Relaxed structures: amorphous P11Se62S27

A learned potential made each cell by melting and quenching, and DFT then relaxed it at 0 K.

A cell of the glass, with its volume free (P10S26Se60), relaxed in r2SCAN+rVV10:
96
Lattice="14.2106 0 0 0 14.2106 0 0 0 14.2106" pbc="T T T"
Se 6.134 11.421 0.15
S 10.402 11.055 0.27
Se 13.249 14.157 0.392
Se 4.137 12.596 0.542
Se 12.845 2.198 0.842
Se 4.714 0.666 0.867
S 14.09 8.15 1.136
Se 1.267 14.024 1.177
P 11.548 10.682 2.012
S 6.435 4.764 2.051
Se 6.946 7.098 2.064
P 12.837 7.681 2.532
S 11.482 2.036 2.624
Se 10.759 8.567 2.569
S 12.247 5.634 2.687
Se 3.479 10.249 2.672
Se 1.141 10.895 2.769
Se 6.738 9.851 3.048
Se 5.052 1.123 3.111
Se 10.131 12.021 3.226
S 1.287 13.048 3.165
Se 7.382 0.849 3.365
Se 3.426 8.166 3.66
S 1.175 5.044 3.831
S 12.355 0.758 3.898
Se 6.34 4.785 4.215
P 13.548 5.2 4.324
S 13.841 8.193 4.328
Se 1.574 1.864 4.526
Se 8.542 4.205 4.918
Se 7.449 13.285 4.907
Se 6.666 9.29 5.231
P 13.579 1.827 5.319
S 9.721 6.019 5.319
Se 13.001 11.82 5.298
S 12.583 3.72 5.446
P 10.672 11.805 5.436
S 12.992 6.839 5.591
Se 4.307 8.524 5.851
S 10.404 9.749 5.912
Se 4.204 11.754 5.86
Se 2.594 0.953 6.384
Se 9.737 1.097 6.421
Se 2.202 12.821 6.402
S 6.196 1.636 6.567
Se 3.917 6.197 6.723
P 7.688 0.177 6.887
S 13.385 0.955 7.013
S 0.556 9.454 7.095
P 13.353 10.779 7.27
Se 9.708 6.529 7.484
Se 11.179 10.297 7.903
Se 0.438 5.562 8.052
Se 4.819 11.334 8.166
Se 7.421 4.291 8.357
S 11.021 5.011 8.439
Se 7.17 11.404 8.419
Se 7.725 9.171 8.493
Se 10.153 1.812 8.58
Se 5.882 2.405 8.611
Se 4.775 6.724 8.794
Se 13.756 12.042 9.115
P 12.727 6.002 9.207
S 1.401 2.663 9.268
Se 11.03 13.927 9.39
Se 3.614 0.13 9.685
S 12.48 7.836 9.66
Se 2.923 7.981 9.749
Se 1.55 10.762 9.673
P 1.013 4.613 10.062
Se 7.699 5.069 10.529
P 2.871 1.904 10.555
Se 7.792 0.205 10.746
S 13.156 4.576 10.72
Se 6.961 8.508 10.726
Se 4.207 3.783 10.946
Se 12.241 0.3 11.234
Se 5.264 10 11.185
Se 8.986 3.387 11.652
Se 2.273 11.797 11.652
Se 2.263 7.067 11.814
S 9.992 7.311 12.004
S 6.301 1.036 12.051
S 6.331 11.68 12.177
Se 9.117 13.192 12.326
Se 2.011 1.375 12.597
S 10.57 0.5 12.818
Se 11.808 10.306 12.931
Se 11.787 7.991 13.15
Se 7.454 2.659 13.198
Se 4.184 3.789 13.303
S 8.77 6.402 13.333
Se 1.45 10.359 13.352
S 2.014 3.405 13.474
Se 2.965 8.579 13.471
Se 6.986 7.641 14.032

A cell of the glass, with its volume free (P12S27Se62), relaxed in r2SCAN+rVV10:
101
Lattice="14.3856 0 0 0 14.3856 0 0 0 14.3856" pbc="T T T"
Se 5.609 0.414 0.213
Se 13.143 10.107 0.523
Se 13.548 0.821 0.636
Se 12.808 7.734 0.801
S 5.429 6.854 1.132
Se 10.353 3.272 1.19
Se 1.203 3.973 1.211
P 3.366 6.412 1.189
Se 9.83 9.668 1.228
S 3.913 14.114 1.443
P 8.4 3.935 1.457
S 2.187 7.788 1.824
S 6.282 10.127 1.929
Se 3.288 4.395 2.265
Se 8.308 6.035 2.388
P 8.094 10.246 2.55
Se 12.515 10.911 2.631
Se 7.864 0.869 2.714
S 7.153 2.942 2.855
P 6.043 5.948 2.946
Se 1.039 13.106 3.125
Se 3.879 0.909 3.265
Se 12.887 4.68 3.327
Se 8.765 12.31 3.259
S 0.046 11.239 3.715
Se 11.508 0.105 4.056
S 0.098 1.933 4.116
S 8.778 9.031 4.121
Se 5.642 7.683 4.399
Se 9.283 0.751 4.617
S 11.482 3.61 4.681
S 11.493 7.452 4.842
S 0.769 0.117 4.861
Se 0.122 5.474 4.882
Se 4.538 13.658 4.912
P 12.563 1.865 4.97
S 7.685 11.963 5.145
S 2.493 9.839 5.803
P 13.023 6.946 5.879
P 8.908 10.418 5.86
Se 10.978 10.886 6.018
Se 7.349 3.293 6.216
S 13.961 8.804 6.316
Se 5.459 6.666 6.473
Se 4.781 0.523 6.827
Se 7.088 1.097 7.029
S 4.04 10.499 6.965
P 1.503 8.446 7.109
Se 13.015 1.659 7.173
Se 2.07 6.425 7.162
Se 7.695 6.619 7.377
Se 13.8 12.06 7.42
Se 10.453 13.506 7.357
Se 7.779 9.773 7.529
Se 10.777 1.529 7.848
Se 12.663 5.737 7.754
Se 1.455 12.99 8.002
P 7.646 4.497 8.123
Se 2.257 2.78 8.387
P 2.92 11.341 8.55
S 5.803 4.166 9.089
Se 1.67 9.47 9.137
S 9.227 4.183 9.198
Se 11.454 7.183 9.161
Se 9.828 12.577 9.394
Se 12.808 11.483 9.512
Se 7.474 12.613 9.511
Se 0.791 4.08 9.663
Se 4.199 12.223 9.932
Se 3.104 1.238 9.968
S 13.69 2.565 10.24
S 4.369 7.025 10.235
Se 5.313 8.968 10.396
Se 13.097 8.03 10.56
Se 7.009 0.218 10.699
P 13.546 13.318 10.712
Se 5.98 5.556 10.8
S 8.96 8.85 11.095
Se 4.336 2.605 11.465
Se 0.286 11.709 11.842
Se 0.232 1.64 12.004
Se 11.636 13.859 12.006
S 13.281 6.302 12.071
Se 10.654 9.88 12.099
Se 8.4 3.893 12.341
Se 8.229 0.056 12.698
S 5.39 9.257 12.655
Se 8.223 7.6 12.755
Se 9.686 5.783 12.858
P 1.889 4.193 13.436
Se 4.448 11.066 13.359
Se 3.324 2.402 13.549
S 3.101 5.925 13.511
S 13.176 2.39 13.603
S 14.262 7.048 13.659
Se 9.603 11.165 13.75
S 1.388 12.562 13.665
Se 7.119 12.962 14.127
S 7.118 3.794 14.174
Se 12.07 13.393 14.211
Se 2.243 10.675 14.286

A cell of the glass, with its volume free (P10S27Se61), relaxed in r2SCAN+rVV10:
98
Lattice="14.2482 0 0 0 14.2482 0 0 0 14.2482" pbc="T T T"
Se 2.738 8.885 0.808
Se 10.611 12.6 0.908
Se 11.378 7.357 1.113
S 13.491 7.242 1.183
Se 10.708 2.628 1.256
S 7.248 12.151 1.292
Se 0.557 9.704 1.456
S 12.55 13.624 1.615
Se 8.633 1.864 1.931
S 8.844 9.246 1.873
Se 4.142 0.378 2.048
Se 4.61 4.107 2.083
Se 2.982 2.391 2.169
Se 5.582 8.81 2.163
S 1.296 11.89 2.243
Se 7.556 6.094 2.306
P 10.602 8.669 2.782
S 12.067 10.123 3.003
P 7.49 8.212 3.213
Se 5.208 10.91 3.248
S 9.144 0.169 3.273
Se 13.741 2.249 3.307
Se 13.684 4.684 3.435
Se 12.648 13.433 3.727
Se 1.931 7.12 3.8
Se 0.33 11.882 4.141
Se 7.815 4.745 4.18
Se 10.2 4.594 4.313
P 1.545 4.869 4.251
Se 4.408 14.02 4.298
S 1.066 1.632 4.635
Se 3.366 10.271 4.564
S 6.096 1.161 4.748
Se 10.14 8.59 5.065
P 12.145 9.772 5.146
Se 9.026 0.803 5.345
Se 13.136 7.747 5.449
S 1.066 8.123 5.564
Se 4.626 4.326 5.898
Se 4.429 8.873 6.146
Se 11.196 1.461 6.218
S 1.255 5.003 6.336
Se 5.74 2.337 6.545
Se 10.751 5.021 6.49
Se 7.904 11.079 6.539
Se 0.115 1.147 6.668
S 7.218 7.241 6.755
P 2.747 3.617 7.001
Se 9.808 12.315 7.177
Se 6.25 12.503 7.328
S 0.103 11.904 7.39
S 10.457 3.001 7.524
S 2.024 12.459 7.468
Se 2.116 0.542 7.566
S 3.952 9.752 8.125
P 7.475 6.924 8.642
Se 3.24 4.623 8.989
Se 9.563 7.783 8.959
Se 0.454 8.772 9.041
Se 7.335 4.713 9.088
Se 2.83 8.251 9.224
P 13.519 12.264 9.342
S 12.058 10.695 9.433
Se 10.148 11.788 9.449
Se 13.766 5.298 9.561
Se 6.506 11.773 9.628
Se 12.875 14.205 9.673
S 6.57 1.494 10.019
Se 5.962 7.874 10.049
Se 1.324 3.901 10.134
Se 4.567 12.77 10.381
Se 14.062 7.32 10.74
Se 1.021 11.507 10.731
S 2.091 0.679 11.044
Se 9.943 8.262 11.205
P 5.567 0.393 11.265
P 6.56 4.622 11.265
Se 6.841 6.815 11.947
S 10.776 6.401 12.038
S 13.812 2.396 12.143
Se 11.715 3.103 12.202
Se 1.048 13.34 12.201
Se 3.748 1.369 12.308
S 8.252 3.816 12.313
S 6.908 10.536 12.527
Se 3.31 5.282 12.97
Se 11.31 12.133 13.004
Se 6.842 14.087 13.043
S 12.218 10.109 13.06
Se 3.428 10.156 13.195
Se 0.114 10.351 13.276
Se 9.265 5.467 13.384
S 10.824 1.597 13.496
P 6.379 11.93 13.784
Se 0.667 2.834 13.988
S 4.213 12.038 13.995
Se 5.096 4.082 14.067
S 1.496 4.922 14.106

A cell of the glass, with its volume free (P12S27Se63), relaxed in r2SCAN+rVV10:
102
Lattice="14.4015 0 0 0 14.4015 0 0 0 14.4015" pbc="T T T"
Se 12.333 0.34 0.019
S 2.277 5.594 0.045
S 11.79 8.209 0.142
Se 11.394 4.623 0.223
S 2.935 13.11 0.283
Se 4.885 2.489 0.902
P 2.552 7.578 0.879
S 5.303 6.173 1.065
Se 0.16 3.039 1.281
Se 12.463 6.465 1.307
P 10.572 9.34 1.53
S 6.217 13.404 1.505
P 6.98 7.128 1.585
Se 11.997 11.22 1.706
Se 8.304 12.808 1.686
Se 10.271 3.402 1.886
Se 13.17 1.261 1.973
Se 8.005 3.999 1.982
Se 14.034 10.214 2.14
Se 6.362 1.181 2.164
S 6.944 8.914 2.352
S 3.564 3.239 2.541
Se 1.837 1.953 2.666
Se 4.329 11.327 2.897
S 8.064 5.969 2.994
S 11.098 8.315 3.323
S 0.672 5.679 3.456
S 2.812 9.877 3.567
Se 13.209 4.319 3.744
Se 1.249 12.998 3.936
Se 8.854 0.973 4.212
Se 14.045 9.782 4.47
Se 6.04 10.851 4.488
Se 3.313 13.955 4.544
Se 10.189 9.916 4.601
P 1.543 10.942 4.9
Se 6.101 2.991 5.121
Se 8.613 13.283 5.333
Se 1.014 6.496 5.422
Se 5.619 6.654 5.55
Se 8.343 8.85 5.557
Se 8.472 2.717 5.695
Se 12.245 5.157 5.701
Se 6.353 12.741 5.823
Se 2.719 1.22 6.094
Se 1.313 4.492 6.645
Se 5.314 4.491 6.638
Se 4.041 7.816 6.747
S 2.034 10.912 6.781
S 13.156 12.355 6.886
S 13.746 2.147 7.06
Se 10.647 0.378 7.339
P 13.515 4.228 7.383
Se 9.261 5.775 7.466
Se 9.308 8.173 7.596
P 11.043 12.542 7.654
S 3.441 0.39 8.029
Se 6.94 0.456 8.085
Se 12.374 1.336 8.599
S 5.031 1.473 8.656
Se 6.561 9.751 8.825
P 13.668 12.046 8.822
Se 4.976 8.086 8.928
S 0.743 13.481 9.122
Se 5.156 11.71 9.3
Se 0.015 9.979 9.369
Se 8.351 5.263 9.546
Se 1.82 5.863 9.549
Se 8.71 12.053 9.461
P 6.868 13.109 9.57
Se 11.447 7.009 9.748
S 11.811 12.391 9.69
Se 3.001 3.859 10.118
S 5.038 4.592 10.208
S 11.442 4.003 10.698
S 11.254 8.979 10.742
Se 9.689 0.749 10.998
P 10.133 5.638 11.025
Se 1.779 12.899 10.953
P 7.437 1.468 11.113
Se 2.477 7.21 11.322
Se 13.252 9.563 11.4
S 6.42 13.982 11.401
S 0.083 1.661 11.491
Se 10.695 2.519 12.156
P 0.76 0.077 12.337
Se 5.327 5.099 12.414
S 13.931 5.535 12.387
Se 7.581 8.174 12.435
Se 3.362 10.25 12.652
Se 7.428 4.203 12.796
Se 7.386 10.412 12.945
P 1.053 6.511 13.01
Se 9.664 11.17 13.048
S 7.228 1.991 13.138
Se 13.759 13.109 13.521
Se 2.522 0.614 13.641
S 4.289 12.047 13.553
Se 9.137 13.259 13.886
Se 4.289 8.494 14.002
S 0.818 8.248 14.165
Se 8.54 7.058 14.277

A cell of the glass, with its volume free (P10S27Se61), relaxed in r2SCAN+rVV10:
98
Lattice="14.3684 0 0 0 14.3684 0 0 0 14.3684" pbc="T T T"
S 11.126 2.283 0.29
Se 10.297 12.635 0.266
Se 3.018 0.514 0.517
S 4.679 3.683 0.545
P 11.362 4.401 0.534
Se 13.867 6.779 0.55
Se 0.751 0.119 0.613
Se 2.691 2.909 0.656
Se 6.802 8.078 0.999
Se 13.526 4.539 1.252
Se 7.82 10.07 1.707
Se 2.96 8.294 2.137
Se 11.323 8.841 2.116
S 13.49 8.114 2.205
S 9.619 13.38 2.247
S 7.427 2.673 2.334
Se 8.3 4.775 2.3
Se 3.288 11.976 2.465
Se 5.393 3.265 2.688
Se 10.56 4.47 2.694
Se 1.754 10.235 2.73
Se 12.724 0.275 2.974
S 2.081 5.309 3.112
S 0.779 2.566 3.676
Se 0.418 13.775 3.653
Se 11.133 13.042 3.802
P 2.68 7.132 4.063
Se 11.269 9.671 4.28
Se 4.734 12.186 4.272
S 4.683 6.515 4.458
P 1.146 4.344 4.752
S 13.665 5.443 4.835
Se 3.188 0.963 5.194
P 0.894 1.093 5.217
Se 9.323 6.693 5.368
S 5.186 8.224 5.506
Se 11.409 7.699 5.574
Se 6.507 3.139 5.89
Se 3.445 13.138 5.988
Se 9.458 0.024 6.396
S 2.097 4.199 6.413
Se 9.312 12.076 6.398
S 2.985 10.034 6.58
Se 11.412 3.312 6.678
S 12.966 5.015 6.668
Se 12.8 12.669 6.746
P 3.657 8.032 6.993
Se 6.144 1.221 7.189
Se 5.903 4.927 7.263
S 8.357 7.259 7.317
S 11.176 11.451 7.535
Se 14.087 9.209 7.566
Se 0.585 7.069 7.897
Se 8.223 0.857 8.216
S 7.862 5.506 8.17
Se 1.575 10.522 8.183
Se 5.847 11.611 8.157
Se 12.833 0.114 8.3
Se 1.81 1.331 8.593
S 11.813 3.197 8.809
S 4.569 8.118 8.913
S 4.622 13.15 9.274
S 0.381 14.168 9.346
Se 7.724 11.486 9.534
Se 3.773 6.189 9.67
Se 10.729 4.813 9.899
Se 0.083 6.251 10.045
Se 11.224 8.71 10.055
Se 1.979 2.899 10.332
S 13.328 11.427 10.333
Se 5.637 2.943 10.521
S 7.717 8.051 10.6
P 9.091 3.398 10.768
P 2.031 6.756 11.089
S 2.162 8.845 11.236
Se 6.877 9.998 11.186
P 11.835 10.58 11.221
Se 4.343 12.366 11.272
S 10.125 1.686 11.422
Se 3.768 2.049 11.605
Se 6.264 4.954 11.561
Se 9.676 7.759 11.555
Se 10.133 11.94 11.586
S 13.061 3.466 12.151
Se 6.131 13.523 12.471
Se 12.586 14.279 12.47
Se 0.471 0.319 12.574
P 11.821 2.097 12.653
Se 8.304 4.37 12.666
Se 2.106 5.604 12.834
Se 1.328 11.284 13.119
Se 12.463 9.505 13.155
P 1.998 9.114 13.356
S 5.636 8.511 13.551
Se 4.051 10.065 13.882
Se 8.832 10.864 13.876
S 6.77 12.248 14.025
Se 13.602 11.204 14.252

A cell of the glass, with its volume free (P12S27Se63), relaxed in r2SCAN+rVV10:
102
Lattice="14.5058 0 0 0 14.5058 0 0 0 14.5058" pbc="T T T"
P 13.696 1.089 0.011
Se 5.621 8.539 0.547
Se 2.821 1.51 0.644
S 3.835 12.421 0.975
Se 9.888 5.572 1.401
S 12.047 5.885 1.419
Se 7.582 11.202 1.47
Se 9.166 7.885 1.605
S 14.265 11.994 1.607
Se 4.127 3.05 1.863
Se 1.692 9.226 2.005
Se 2.797 14.044 1.983
Se 6.924 7.335 2.106
Se 13.847 0.763 2.276
S 1.047 4.191 2.419
S 10.768 12.244 2.505
Se 12.537 9.148 2.654
S 8.801 12.642 2.661
Se 3.784 6.575 2.756
P 14.434 10.486 2.795
Se 12.428 2.466 2.994
Se 12.83 5.958 3.497
P 2.617 3.3 3.575
P 13.959 3.983 3.778
P 2.453 8.118 3.837
Se 5.225 10.254 3.837
Se 11.223 10.555 3.942
S 7.868 2.62 4.464
Se 3.748 5.054 4.546
Se 9.18 6.035 4.511
Se 7.367 9.502 4.48
S 5.146 1.675 4.96
Se 0.239 10.901 5.044
Se 9.621 3.807 5.098
S 3.639 9.285 5.09
Se 0.02 13.251 5.112
Se 0.945 7.538 5.177
Se 12.273 13.826 5.386
S 0.015 3.739 5.609
Se 4.2 12.798 5.691
Se 8.174 11.321 5.782
Se 3.627 0.502 6.07
P 6.855 1.872 6.194
Se 12.331 7.935 6.257
S 8.649 7.021 6.478
S 7.544 0.277 7.017
Se 11.927 5.809 7.117
S 6.695 3.515 7.537
Se 0.76 0.94 7.75
Se 3.188 3.838 7.664
S 5.231 12.383 7.683
Se 11.699 14.134 7.707
P 9.731 5.786 7.773
Se 10.947 1.761 7.904
Se 5.247 10.236 7.949
Se 11.035 11.017 7.857
Se 8.687 10.657 7.969
Se 3.351 6.132 8.313
Se 12.382 9.174 8.275
Se 0.268 11.801 8.424
Se 1.09 6.62 8.643
Se 1.8 13.618 8.673
S 12.795 2.897 8.858
P 5.036 3.299 8.88
Se 4.686 1.041 9.23
S 9.768 7.177 9.401
Se 3.482 9.557 9.393
S 14.017 1.526 9.575
Se 0.305 5.313 10.396
S 6.648 6.122 10.357
Se 8.178 1.283 10.483
S 9.437 4.152 10.555
P 8.559 6.083 10.696
Se 14.494 11.232 10.672
S 6.83 12.727 10.689
Se 3.738 1.114 11.336
Se 4.456 9.853 11.491
Se 12.822 12.681 11.463
Se 10.957 11.302 11.603
P 8.054 3.135 11.827
S 12.609 8.055 11.784
P 7.114 14.287 11.783
Se 3.848 12.059 12.044
Se 12.797 2.952 12.201
Se 1.002 6.299 12.432
P 11.042 1.492 12.49
S 4.242 4.451 12.547
Se 11.497 6.323 12.561
Se 9.204 6.992 12.684
Se 5.514 0.821 12.962
Se 6.043 7.318 13.039
S 13.144 9.236 13.348
Se 2.206 4.562 13.424
S 0.508 0.118 13.5
Se 9.396 2.631 13.629
Se 8.436 13.964 13.662
S 5.596 5.269 13.796
Se 11.297 10.437 13.773
Se 8.33 11.621 13.775
Se 2.439 11.706 13.877
S 11.714 0.384 14.166
S 13.496 3.168 14.275
